Relaxed point defects in Bi2OSe2 (P4/nmm)

Each is one defect in a periodic cell, named by the atoms that it adds and removes. Nearby atoms may have rearranged, and its site needn't be the most stable one. Unless it was free, the lattice is the bulk crystal's, which may come from another functional.

One interstitial O atom (Bi32O17Se32, charge -1, atomic moments summing to 0.7 μB), relaxed in r2SCAN+rVV10:
81
Lattice="8.0802 8.0802 0 -8.0802 8.0802 0 0 0 14.621" pbc="T T T"
O 1.006 2.946 0.022
O -5.048 9.016 0.014
O 7.065 9.014 0.014
Bi -3.016 4.939 1.213
Bi 1.009 4.927 1.229
Bi -3.016 8.993 1.203
Bi 1.01 8.996 1.196
Bi 5.036 8.993 1.203
Bi -3.046 13.016 1.213
Bi 1.008 13.011 1.189
Bi -7.072 8.927 1.295
Se -4.955 6.912 2.523
Se -1.118 14.995 2.528
Se -0.992 2.967 2.712
Se -1.013 7.032 2.665
Se 3.019 7.032 2.664
Se -5.085 11.045 2.71
Se -1.031 11.079 2.668
Se 3.033 11.079 2.666
O -7.066 8.352 4.288
Bi -5.265 7.304 5.102
Bi 7.298 7.304 5.105
Bi -1.056 7.179 5.309
Bi 3.089 7.175 5.306
Bi -1.037 11.221 5.318
Bi 3.068 11.222 5.315
Bi -1.047 3.223 5.378
Bi 3.077 3.225 5.372
Se -3.106 5.24 5.849
Se 5.126 5.237 5.85
Se -3.074 9.233 5.814
Se 1.011 9.198 5.816
Se 5.092 9.23 5.816
Se 1.011 13.246 5.828
Se 1.008 5.249 5.856
Se 1.015 1.445 6.368
Se -1.023 3.132 8.8
Se 3.059 3.127 8.796
Se -1.01 7.141 8.755
Se 3.056 7.143 8.756
Se -5.066 7.158 8.762
Se 7.105 7.154 8.753
Se -0.997 11.17 8.754
Se 3.043 11.173 8.755
Bi -3.04 5.095 9.278
Bi 1.006 5.095 9.273
Bi 5.061 5.092 9.276
Bi -3.04 9.125 9.269
Bi 1.007 9.128 9.259
Bi 5.065 9.125 9.266
Bi 1.007 13.172 9.274
Bi 1.002 1.037 9.385
Se -3.024 5.006 11.919
Se 1.01 4.995 11.914
Se -3.043 9.04 11.908
Se 1.014 9.047 11.896
Se 5.067 9.041 11.905
Se -3.035 13.083 11.917
Se 1.011 13.094 11.912
Se -7.07 9.018 12.027
Bi -0.993 2.913 13.416
Bi -5.047 6.977 13.401
Bi -1.004 6.968 13.384
Bi 3.016 6.969 13.385
Bi -5.076 10.994 13.417
Bi -1.026 11.021 13.368
Bi 3.04 11.021 13.37
Bi -1.022 15.057 13.399
O -0.983 4.979 14.607
O 3.002 4.979 14.607
O -3.006 7.002 14.585
O 1.008 7.019 14.601
O 5.022 7.002 14.586
O -1.007 9.029 14.601
O 3.027 9.029 14.601
O -3.038 11.022 14.588
O 1.007 11.038 14.57
O 5.053 11.023 14.588
O -1.029 13.04 14.595
O 3.045 13.038 14.596
O 1.005 15.056 14.6

O in place of one Bi atom (Bi31O17Se32, charge -5), loosely relaxed in r2SCAN+rVV10:
80
Lattice="8.0802 8.0802 0 -8.0802 8.0802 0 0 0 14.621" pbc="T T T"
O 1.016 7.056 0.006
O -1.011 9.083 0.018
O 3.052 9.082 0.023
O 1.017 11.114 0.013
O -3.049 3.067 0.067
O -5.002 5.015 0.073
O -1.061 5.077 0.071
O 3.086 5.079 0.069
O -3 7.017 0.064
O 5.034 7.014 0.065
O -2.994 11.15 0.061
O -1.057 13.098 0.072
O 0.948 1.095 0.88
Bi 1.014 5.014 1.241
Bi 1.018 9.084 1.217
Bi 5.102 9.08 1.25
Bi -3.027 5.048 1.317
Bi -3.063 9.084 1.25
Bi -3.027 13.117 1.315
Bi 1.012 13.167 1.251
Se -0.937 2.956 2.633
Se -5.113 7.121 2.639
Se -5.157 10.997 2.608
Se -0.992 7.096 2.734
Se 2.997 7.085 2.732
Se -1.001 11.073 2.734
Se 2.998 11.075 2.733
Se -0.977 15.169 2.656
Bi -1.018 3.025 5.227
Bi 3.02 3.027 5.203
Bi -5.07 7.063 5.245
Bi 7.065 7.077 5.258
Bi -1.029 7.049 5.361
Bi 3.005 7.063 5.36
Bi -1.033 11.119 5.361
Bi 2.998 11.113 5.357
Se 1.009 5.018 5.813
Se -3.049 9.082 5.826
Se 5.042 9.094 5.814
Se 0.995 13.146 5.827
Se -3.046 5.023 5.888
Se 5.043 5.069 5.884
Se -7.049 9.088 5.924
Se 0.981 9.084 5.909
Se -1.016 7.055 8.716
Se 3.022 7.08 8.715
Se -1.012 11.118 8.722
Se 3.01 11.102 8.719
Se -1.004 3.019 8.767
Se -5.044 7.08 8.763
Se 7.072 7.088 8.765
Se -5.034 11.097 8.752
Bi 1.026 5.062 9.235
Bi 5.042 9.092 9.25
Bi 1.019 13.126 9.244
Bi -3.024 5.043 9.304
Bi 5.055 5.058 9.297
Bi -7.055 9.089 9.344
Bi -2.998 9.087 9.258
Bi 1.007 9.085 9.334
Se 1.038 5.108 11.846
Se -3.015 5.053 11.936
Se -2.963 9.09 11.877
Se 5.012 9.083 11.859
Se -3.012 13.115 11.933
Se 1.03 13.067 11.86
Se -7.041 9.093 12.021
Se 1.029 9.089 11.956
Bi -0.964 2.979 13.503
Bi -1.046 7.032 13.456
Bi 3.068 7.026 13.458
Bi -5.106 7.121 13.511
Bi -5.097 11.053 13.504
Bi -1.041 11.134 13.459
Bi 3.066 11.141 13.463
Bi -0.965 15.183 13.499
O 1.009 3.411 14.417
O 6.736 9.078 14.445
O -4.722 9.087 14.474
O 1.003 14.816 14.464
